Relaxed structures from a DFT study of Al(N(CH3)2)2(acac) adsorbed on Al/Ir-terminated IrAl(110)

They can include metastable forms and reference structures, such as a clean host or a free molecule. Learned potentials proposed many of the starting structures, and made any amorphous part.

A slab (Al57C9H19Ir56N2O2), relaxed in rev-vdW-DF2 with the first 56 atoms held:
145
Lattice="14.7277 0 0 -4.9092 12.1497 0 0 0 25" pbc="T T F"
Al 3.682 0 6
Al 11.046 0 6
Ir 1.227 0.868 6
Ir 8.591 0.868 6
Al 6.137 1.736 6
Al 13.5 1.736 6
Ir 3.682 2.603 6
Ir 11.046 2.603 6
Al 1.227 3.471 6
Al 8.591 3.471 6
Ir -1.227 4.339 6
Ir 6.137 4.339 6
Al 3.682 5.207 6
Al 11.046 5.207 6
Ir 1.227 6.075 6
Ir 8.591 6.075 6
Al -1.227 6.943 6
Al 6.137 6.943 6
Ir 3.682 7.811 6
Ir 11.046 7.811 6
Al 1.227 8.678 6
Al 8.591 8.678 6
Ir -1.227 9.546 6
Ir 6.137 9.546 6
Al -3.682 10.414 6
Al 3.682 10.414 6
Ir 1.227 11.282 6
Ir 8.591 11.282 6
Al 0 0 8.126
Al 7.364 0 8.126
Ir 4.909 0.868 8.126
Ir 12.273 0.868 8.126
Al 2.455 1.736 8.126
Al 9.819 1.736 8.126
Ir 0 2.603 8.126
Ir 7.364 2.603 8.126
Al 4.909 3.471 8.126
Al 12.273 3.471 8.126
Ir 2.455 4.339 8.126
Ir 9.819 4.339 8.126
Al 0 5.207 8.126
Al 7.364 5.207 8.126
Ir -2.455 6.075 8.126
Ir 4.909 6.075 8.126
Al 2.455 6.943 8.126
Al 9.819 6.943 8.126
Ir 0 7.811 8.126
Ir 7.364 7.811 8.126
Al -2.455 8.678 8.126
Al 4.909 8.678 8.126
Ir 2.455 9.546 8.126
Ir 9.819 9.546 8.126
Al 0 10.414 8.126
Al 7.364 10.414 8.126
Ir -2.455 11.282 8.126
Ir 4.909 11.282 8.126
Ir 1.215 0.893 10.193
Ir 8.603 0.859 10.196
Ir 3.687 2.601 10.189
Ir 11.061 2.596 10.221
Al 8.571 3.457 10.227
Ir 6.134 4.338 10.189
Al 3.686 5.217 10.245
Ir 1.215 6.068 10.207
Ir 8.577 6.084 10.175
Ir 3.679 7.812 10.193
Ir 11.064 7.79 10.193
Ir -1.216 9.535 10.187
Ir 6.135 9.553 10.197
Ir 1.234 11.28 10.19
Ir 8.564 11.309 10.204
Al 11.053 0.005 10.303
Al 6.142 1.732 10.261
Al 13.512 1.752 10.311
Al 1.228 3.482 10.273
Ir -1.231 4.345 10.305
Al 11.04 5.212 10.293
Al -1.223 6.932 10.31
Al 6.129 6.946 10.265
Al 1.237 8.677 10.263
Al 8.583 8.688 10.252
Al -3.682 10.415 10.255
Al 3.687 10.413 10.261
Al -1.218 12.145 10.255
Ir 9.681 4.33 12.227
Ir 2.499 4.359 12.241
Ir 4.942 0.853 12.267
Ir 7.365 2.6 12.268
Ir 4.897 6.072 12.268
Ir 0.05 7.815 12.282
Ir 7.344 7.822 12.269
Ir 9.814 9.518 12.258
Ir 2.473 9.552 12.274
Ir -2.411 11.258 12.261
Ir 4.905 11.263 12.286
Ir 12.388 0.913 12.412
Al 2.564 1.692 12.44
Ir 0.192 2.452 12.45
Ir 12.216 6.134 12.42
Al 9.754 6.936 12.391
Al -2.442 8.714 12.413
Al -4.845 12.042 12.417
Al 7.372 -0.001 12.522
Al 9.802 1.693 12.452
Al 4.941 3.465 12.501
Al 12.107 3.532 12.453
Al 7.296 5.218 12.531
Al 2.473 6.955 12.523
Al 4.899 8.657 12.526
Al 0.037 10.414 12.514
Al 7.367 10.425 12.506
Al 0.011 5.2 12.662
O 12.059 3.244 14.318
C 12.637 1.879 14.353
C -0.601 2.024 14.461
C 0.251 3.194 14.479
O -0.269 4.547 14.509
N 12.069 6.212 14.669
H -0.13 1.147 14.923
H 2.253 3.87 14.949
H 10.087 5.438 14.862
H 10.2 7.229 14.93
H -0.857 7.337 14.919
H -2.358 8.296 15.055
C 10.695 6.283 15.225
H 1.972 2.133 15.271
C 1.515 3.134 15.306
Al 12.823 4.58 15.267
C -1.892 7.32 15.293
H 10.93 1.048 15.391
H 12.414 0.082 15.529
C 12.021 1.108 15.507
H 10.729 6.261 16.331
H 1.267 3.368 16.356
H -1.892 7.21 16.394
H 12.259 1.598 16.467
N 12.836 4.339 17.045
H 10.872 3.558 17.127
H 0.028 5.177 17.325
C 11.677 3.896 17.797
C -0.824 4.801 17.912
H 11.263 4.703 18.438
H 11.923 3.049 18.47
H -0.448 3.99 18.568
H -1.156 5.624 18.58

A slab (Al57C9H19Ir56N2O2), relaxed in rev-vdW-DF2 with the first 56 atoms held:
145
Lattice="14.7277 0 0 -4.9092 12.1497 0 0 0 25" pbc="T T F"
Al 3.682 0 6
Al 11.046 0 6
Ir 1.227 0.868 6
Ir 8.591 0.868 6
Al 6.137 1.736 6
Al 13.5 1.736 6
Ir 3.682 2.603 6
Ir 11.046 2.603 6
Al 1.227 3.471 6
Al 8.591 3.471 6
Ir -1.227 4.339 6
Ir 6.137 4.339 6
Al 3.682 5.207 6
Al 11.046 5.207 6
Ir 1.227 6.075 6
Ir 8.591 6.075 6
Al -1.227 6.943 6
Al 6.137 6.943 6
Ir 3.682 7.811 6
Ir 11.046 7.811 6
Al 1.227 8.678 6
Al 8.591 8.678 6
Ir -1.227 9.546 6
Ir 6.137 9.546 6
Al -3.682 10.414 6
Al 3.682 10.414 6
Ir 1.227 11.282 6
Ir 8.591 11.282 6
Al 0 0 8.126
Al 7.364 0 8.126
Ir 4.909 0.868 8.126
Ir 12.273 0.868 8.126
Al 2.455 1.736 8.126
Al 9.819 1.736 8.126
Ir 0 2.603 8.126
Ir 7.364 2.603 8.126
Al 4.909 3.471 8.126
Al 12.273 3.471 8.126
Ir 2.455 4.339 8.126
Ir 9.819 4.339 8.126
Al 0 5.207 8.126
Al 7.364 5.207 8.126
Ir -2.455 6.075 8.126
Ir 4.909 6.075 8.126
Al 2.455 6.943 8.126
Al 9.819 6.943 8.126
Ir 0 7.811 8.126
Ir 7.364 7.811 8.126
Al -2.455 8.678 8.126
Al 4.909 8.678 8.126
Ir 2.455 9.546 8.126
Ir 9.819 9.546 8.126
Al 0 10.414 8.126
Al 7.364 10.414 8.126
Ir -2.455 11.282 8.126
Ir 4.909 11.282 8.126
Ir 1.229 0.86 10.171
Ir 8.591 0.876 10.191
Al 13.478 1.717 10.23
Ir 3.673 2.634 10.194
Ir 11.043 2.611 10.196
Ir -1.229 4.354 10.222
Ir 6.135 4.354 10.192
Ir 8.594 6.072 10.2
Ir 3.67 7.803 10.209
Ir 11.059 7.771 10.205
Ir -1.208 9.523 10.192
Ir 6.134 9.544 10.194
Al 3.694 10.419 10.247
Ir 1.229 11.29 10.189
Ir 8.587 11.275 10.19
Al 3.684 0.004 10.252
Al 6.146 1.746 10.256
Al 1.231 3.467 10.291
Al 8.595 3.48 10.257
Al 3.674 5.218 10.309
Al 11.053 5.208 10.301
Ir 1.232 6.071 10.303
Al -1.209 6.946 10.312
Al 6.139 6.953 10.264
Al 1.237 8.676 10.272
Al 8.592 8.669 10.253
Al -3.688 10.404 10.257
Al 6.133 12.148 10.266
Ir -0.053 2.483 12.226
Ir 2.485 9.585 12.24
Ir 4.919 0.904 12.26
Ir 12.265 0.856 12.272
Ir 7.387 2.625 12.266
Ir 9.809 4.336 12.286
Ir 4.927 6.12 12.283
Ir 7.374 7.826 12.274
Ir 9.775 9.54 12.266
Ir -2.477 11.303 12.258
Ir 4.9 11.287 12.27
Al 2.446 1.699 12.387
Al 4.969 3.487 12.418
Ir 2.492 4.272 12.421
Ir -2.374 6.162 12.414
Ir -0.081 8.043 12.45
Al -2.549 8.756 12.417
Al -0.01 10.533 12.44
Al 7.375 0.04 12.499
Al 9.826 1.72 12.52
Al 12.232 3.459 12.454
Al 0.003 5.033 12.454
Al 7.37 5.235 12.51
Al 9.825 6.933 12.51
Al 4.925 8.701 12.51
Al 7.334 10.422 12.53
Al 9.787 12.088 12.531
Al 2.448 6.96 12.66
O -0.283 5.082 14.321
C -1.378 6.08 14.355
O 1.742 6.915 14.51
C -0.747 7.439 14.46
C 0.639 7.856 14.479
N 2.515 4.106 14.67
H 2.847 2.004 14.926
H 1.121 2.499 14.857
H 4.177 5.428 14.926
H -1.42 8.174 14.92
H 1.94 9.521 14.946
H 4.579 3.692 15.058
C 2.12 2.787 15.223
C 3.815 4.456 15.296
Al 1.231 5.364 15.269
C 1.001 9.069 15.304
H 0.208 9.831 15.269
H 11.997 4.749 15.396
C -2.31 5.758 15.51
H 11.582 6.471 15.531
H 2.11 2.823 16.328
H 3.709 4.489 16.398
H 1.141 8.759 16.354
H -1.767 5.821 16.47
N 1.017 5.465 17.049
H -0.376 3.877 17.157
H 2.453 6.995 17.305
C 0.218 4.528 17.816
C 1.82 6.322 17.903
H 0.847 3.874 18.457
H -0.49 5.049 18.492
H 2.489 5.737 18.568
H 1.187 6.953 18.561

A slab (Al57C9H19Ir56N2O2), relaxed in rev-vdW-DF2 with the first 56 atoms held:
145
Lattice="14.7277 0 0 -4.9092 12.1497 0 0 0 25" pbc="T T F"
Al 3.682 0 6
Al 11.046 0 6
Ir 1.227 0.868 6
Ir 8.591 0.868 6
Al 6.137 1.736 6
Al 13.5 1.736 6
Ir 3.682 2.603 6
Ir 11.046 2.603 6
Al 1.227 3.471 6
Al 8.591 3.471 6
Ir -1.227 4.339 6
Ir 6.137 4.339 6
Al 3.682 5.207 6
Al 11.046 5.207 6
Ir 1.227 6.075 6
Ir 8.591 6.075 6
Al -1.227 6.943 6
Al 6.137 6.943 6
Ir 3.682 7.811 6
Ir 11.046 7.811 6
Al 1.227 8.678 6
Al 8.591 8.678 6
Ir -1.227 9.546 6
Ir 6.137 9.546 6
Al -3.682 10.414 6
Al 3.682 10.414 6
Ir 1.227 11.282 6
Ir 8.591 11.282 6
Al 0 0 8.126
Al 7.364 0 8.126
Ir 4.909 0.868 8.126
Ir 12.273 0.868 8.126
Al 2.455 1.736 8.126
Al 9.819 1.736 8.126
Ir 0 2.603 8.126
Ir 7.364 2.603 8.126
Al 4.909 3.471 8.126
Al 12.273 3.471 8.126
Ir 2.455 4.339 8.126
Ir 9.819 4.339 8.126
Al 0 5.207 8.126
Al 7.364 5.207 8.126
Ir -2.455 6.075 8.126
Ir 4.909 6.075 8.126
Al 2.455 6.943 8.126
Al 9.819 6.943 8.126
Ir 0 7.811 8.126
Ir 7.364 7.811 8.126
Al -2.455 8.678 8.126
Al 4.909 8.678 8.126
Ir 2.455 9.546 8.126
Ir 9.819 9.546 8.126
Al 0 10.414 8.126
Al 7.364 10.414 8.126
Ir -2.455 11.282 8.126
Ir 4.909 11.282 8.126
Al 11.05 0.011 10.245
Ir 1.213 0.877 10.174
Ir 8.578 0.861 10.208
Ir 3.7 2.583 10.194
Ir 11.042 2.606 10.192
Ir -1.23 4.347 10.197
Ir 6.148 4.327 10.186
Ir 1.2 6.103 10.205
Ir 8.598 6.073 10.19
Ir 3.67 7.834 10.191
Ir 11.058 7.802 10.196
Ir -1.21 9.54 10.222
Ir 6.142 9.544 10.189
Al -3.702 10.4 10.227
Ir 8.588 11.281 10.188
Al 3.678 0.005 10.294
Al 6.139 1.723 10.313
Al 13.492 1.74 10.265
Al 1.219 3.481 10.252
Al 8.6 3.47 10.262
Al 3.682 5.208 10.254
Al 11.05 5.206 10.261
Al -1.219 6.949 10.305
Al 6.146 6.937 10.255
Al 1.24 8.694 10.31
Al 8.598 8.675 10.26
Al 3.682 10.424 10.271
Ir 1.225 11.286 10.309
Ir -2.591 11.272 12.226
Ir 4.952 11.302 12.238
Ir 12.262 0.868 12.268
Ir -0.022 2.616 12.268
Ir 7.414 2.612 12.283
Ir 2.45 4.312 12.258
Ir 9.836 4.346 12.273
Ir 4.953 6.049 12.261
Ir 12.268 6.058 12.286
Ir 7.397 7.796 12.266
Ir 9.819 9.543 12.267
Ir 4.845 0.931 12.424
Al 2.386 1.73 12.385
Al 4.924 3.507 12.414
Al 2.519 6.833 12.417
Ir 0.119 7.864 12.413
Al 5.018 8.63 12.434
Ir 2.647 9.39 12.446
Al 14.66 0.012 12.53
Al 9.838 1.75 12.521
Al 12.262 3.453 12.527
Al 0.002 5.221 12.506
Al 7.401 5.209 12.516
Al 9.827 6.943 12.523
Al -2.47 8.639 12.451
Al 7.396 10.41 12.496
Al -0.165 10.482 12.465
Al 7.365 0.002 12.658
O -0.188 10.207 14.325
C 0.369 8.837 14.355
C 1.864 8.973 14.464
C 2.71 10.152 14.461
O 2.171 11.495 14.487
N 4.676 1.002 14.719
H 2.698 0.21 14.826
H 2.788 2.007 14.827
H 4.738 10.821 14.804
H 6.447 2.177 14.94
H 2.339 8.096 14.923
H 4.923 3.108 15.003
C 3.272 1.077 15.189
C 4.001 10.128 15.247
C 5.407 2.157 15.299
H -1.359 7.927 15.283
H 4.442 9.12 15.274
Al 0.559 11.539 15.325
C -0.289 8.064 15.487
H 0.165 7.067 15.581
H 3.217 1.107 16.291
H 3.809 10.462 16.28
H 5.401 2.117 16.404
H -0.181 8.601 16.444
H 1.872 9.55 16.981
N 0.654 11.288 17.111
C 1.435 10.226 17.726
H 4.387 0.788 17.761
C 0.056 12.096 18.159
H 2.265 10.633 18.34
H 0.812 9.607 18.404
H 5.738 0.37 18.834
H -0.63 11.496 18.793

A slab (Al57C9H19Ir56N2O2), relaxed in rev-vdW-DF2 with the first 56 atoms held:
145
Lattice="14.7277 0 0 -4.9092 12.1497 0 0 0 25" pbc="T T F"
Al 3.682 0 6
Al 11.046 0 6
Ir 1.227 0.868 6
Ir 8.591 0.868 6
Al 6.137 1.736 6
Al 13.5 1.736 6
Ir 3.682 2.603 6
Ir 11.046 2.603 6
Al 1.227 3.471 6
Al 8.591 3.471 6
Ir -1.227 4.339 6
Ir 6.137 4.339 6
Al 3.682 5.207 6
Al 11.046 5.207 6
Ir 1.227 6.075 6
Ir 8.591 6.075 6
Al -1.227 6.943 6
Al 6.137 6.943 6
Ir 3.682 7.811 6
Ir 11.046 7.811 6
Al 1.227 8.678 6
Al 8.591 8.678 6
Ir -1.227 9.546 6
Ir 6.137 9.546 6
Al -3.682 10.414 6
Al 3.682 10.414 6
Ir 1.227 11.282 6
Ir 8.591 11.282 6
Al 0 0 8.126
Al 7.364 0 8.126
Ir 4.909 0.868 8.126
Ir 12.273 0.868 8.126
Al 2.455 1.736 8.126
Al 9.819 1.736 8.126
Ir 0 2.603 8.126
Ir 7.364 2.603 8.126
Al 4.909 3.471 8.126
Al 12.273 3.471 8.126
Ir 2.455 4.339 8.126
Ir 9.819 4.339 8.126
Al 0 5.207 8.126
Al 7.364 5.207 8.126
Ir -2.455 6.075 8.126
Ir 4.909 6.075 8.126
Al 2.455 6.943 8.126
Al 9.819 6.943 8.126
Ir 0 7.811 8.126
Ir 7.364 7.811 8.126
Al -2.455 8.678 8.126
Al 4.909 8.678 8.126
Ir 2.455 9.546 8.126
Ir 9.819 9.546 8.126
Al 0 10.414 8.126
Al 7.364 10.414 8.126
Ir -2.455 11.282 8.126
Ir 4.909 11.282 8.126
Ir 8.585 0.868 10.191
Al 6.144 1.745 10.237
Al 13.472 1.738 10.245
Ir 3.654 2.625 10.225
Ir 11.029 2.618 10.181
Ir -1.23 4.344 10.167
Ir 6.13 4.344 10.196
Al 11.042 5.213 10.247
Ir 1.262 6.041 10.21
Ir 8.589 6.08 10.197
Ir 3.694 7.803 10.195
Ir 11.026 7.827 10.188
Ir 6.146 9.543 10.194
Ir -1.243 9.571 10.199
Ir 1.237 11.271 10.189
Ir 8.61 11.28 10.249
Al 6.121 12.143 10.233
Al 3.684 -0.001 10.274
Ir 1.233 0.853 10.268
Al 1.236 3.477 10.288
Al 8.586 3.477 10.273
Al 3.685 5.203 10.32
Al -1.229 6.942 10.258
Al 6.145 6.946 10.256
Al 1.235 8.671 10.253
Al 8.604 8.686 10.3
Al -3.676 10.42 10.33
Al 3.688 10.41 10.264
Ir 4.979 0.879 12.229
Ir 12.145 0.908 12.227
Ir 7.353 2.598 12.271
Ir -0.051 2.673 12.275
Ir 9.829 4.361 12.271
Ir 12.239 6.046 12.264
Ir 4.959 6.101 12.288
Ir 0.045 7.781 12.254
Ir 7.36 7.801 12.284
Ir 2.484 9.524 12.271
Ir 4.919 11.287 12.265
Al -0.059 5.224 12.421
Al -2.4 8.562 12.433
Ir 9.917 9.553 12.412
Al 14.574 0.161 12.508
Al 2.489 1.641 12.491
Al 9.761 1.766 12.531
Al 4.922 3.491 12.451
Al 12.26 3.469 12.53
Ir 2.419 4.297 12.456
Al 7.391 5.19 12.525
Al 2.492 6.928 12.471
Al 9.81 6.964 12.522
Al 4.926 8.701 12.524
Al 0.102 10.373 12.46
Al 7.361 10.389 12.452
Ir -2.283 11.115 12.456
Al 2.494 12.134 12.512
O 9.459 11.875 14.236
O 2.133 1.199 14.36
C 10.086 10.644 14.366
C -3.159 10.821 14.471
C -2.337 12.005 14.482
Al 0.835 2.501 14.584
N 2.123 4.023 14.652
H 4.604 0.486 14.904
H 0.502 5.409 14.889
H 3.895 2.883 14.987
H -2.664 9.974 14.96
H 2.111 6.083 15.247
C 1.487 5.175 15.326
H 8.426 9.658 15.345
C -1.081 11.974 15.325
C 3.371 3.754 15.401
H 4.042 4.629 15.361
H -0.668 10.959 15.407
C 9.502 9.81 15.499
H 9.985 8.826 15.569
H -1.382 3.988 15.7
N -0.058 2.405 16.167
H 12.537 2.474 16.18
H 3.58 0.19 16.338
C 13.424 3.118 16.371
H 1.333 4.938 16.395
H 3.129 3.541 16.46
H 9.647 10.348 16.455
H 13.942 0.545 16.909
H 0.991 0.71 16.861
C 0.053 1.258 17.045
H -1.388 3.486 17.413
H 0.051 1.574 18.108
